Relaxed point defects in LaS (Fm-3m)

Each is one defect in a periodic cell, named by the atoms that it adds and removes. Nearby atoms may have rearranged, and its site needn't be the most stable one. Unless it was free, the lattice is the bulk crystal's, which may come from another functional.

Fe in place of one La atom (FeLa26S27, net moment 2.6 μB), relaxed in r2SCAN:
54
Lattice="8.8326 0 -8.8326 0 -8.8326 -8.8326 -17.6652 17.6652 17.6652" pbc="T T T"
La 5.879 -5.897 -11.789
S 2.938 -2.953 -8.841
La 5.898 -2.936 -8.842
S -0.005 -2.953 -5.897
La 2.945 -2.938 -5.891
La -0.005 -0.007 -5.944
S 2.932 0 -5.903
La 5.877 -0.007 -5.918
S -0.011 -0.013 -2.988
La 2.918 -0.008 -2.959
La -0.005 2.916 -2.959
S -2.946 -2.948 -2.949
La -0.007 -2.936 -2.937
La -2.934 -0.009 -2.937
La -5.888 2.943 -2.939
S -2.943 2.932 -2.946
S 2.935 2.933 -2.939
La -5.941 -0.007 -0.008
S -2.986 -0.014 -0.015
S -0.014 2.83 -0.016
S -5.9 2.93 -0.001
La -2.956 2.916 -0.008
La -5.915 5.874 -0.008
S -2.958 5.872 -0.009
La -0.011 5.861 -0.014
S -8.846 8.817 2.829
La -11.769 2.943 2.942
S -8.831 2.93 2.929
La -5.894 2.936 2.935
S -2.937 2.934 2.933
La -8.838 5.875 2.915
S -5.897 5.894 2.933
La -2.953 5.877 2.935
S -2.951 8.825 2.935
La -5.916 8.868 2.913
La -11.784 5.879 5.879
S -8.838 5.872 5.871
La -5.895 5.877 5.876
S -11.791 8.825 5.871
La -8.843 8.82 5.86
S -5.894 8.825 5.878
S -8.838 11.769 5.879
S -14.832 8.817 8.816
La -11.802 8.82 8.819
S -8.877 8.786 8.785
La -8.837 11.722 8.825
S -11.784 11.769 8.824
S -8.844 14.678 8.818
La -14.749 11.746 8.867
Fe -16.873 9.624 9.623
La -17.628 11.747 11.746
S -14.679 11.817 11.816
S -11.775 14.721 11.764
S -14.731 14.72 14.72

Fe in place of one S atom (FeLa27S26, net moment 1 μB), relaxed in r2SCAN:
54
Lattice="8.8326 0 -8.8326 0 -8.8326 -8.8326 -17.6652 17.6652 17.6652" pbc="T T T"
S 2.944 -5.888 -11.761
La 5.877 -5.888 -11.789
S 2.944 -2.923 -8.854
La 5.896 -2.937 -8.84
S -2.929 -5.888 -5.888
S -0.021 -2.923 -5.888
S -2.923 -0.021 -5.888
La 0.012 0.012 -5.888
S 2.944 -0.016 -5.888
La 5.877 0.012 -5.888
La 2.944 0.012 -2.956
La 0.012 2.944 -2.956
S -2.948 -2.948 -2.948
La -0.007 -2.937 -2.937
S -5.888 -0.021 -2.923
La -2.937 -0.007 -2.937
S 0.004 0.004 -2.948
S -2.923 2.944 -2.923
S -8.829 0.004 0.004
La -5.888 0.012 0.012
S -2.948 0.004 0.004
La -0.007 -0.007 -0.007
La -8.821 2.944 0.012
S -5.888 2.944 -0.016
La -2.956 2.944 0.012
S -0.021 2.944 -0.021
S -8.829 5.884 0.004
La -5.888 5.877 0.012
S -2.948 5.884 0.004
La -0.007 5.896 -0.007
S -8.848 2.944 2.944
La -5.888 2.944 2.944
S -11.755 5.91 2.944
La -8.821 5.877 2.944
S -5.888 5.904 2.944
La -2.956 5.877 2.944
S -8.854 8.811 2.944
La -5.888 8.928 2.944
La -5.888 11.777 5.793
S -14.721 5.91 5.91
La -11.77 5.896 5.896
S -8.829 5.884 5.884
La -5.888 5.877 5.877
S -11.781 8.837 5.884
La -8.84 8.825 5.896
S -8.854 11.777 5.91
S -14.721 8.811 8.811
La -11.77 8.825 8.825
S -11.755 11.777 8.811
La -14.721 11.777 8.928
La -17.569 11.777 11.777
Fe -14.721 11.777 11.777
La -11.873 11.777 11.777
La -14.721 14.625 11.777
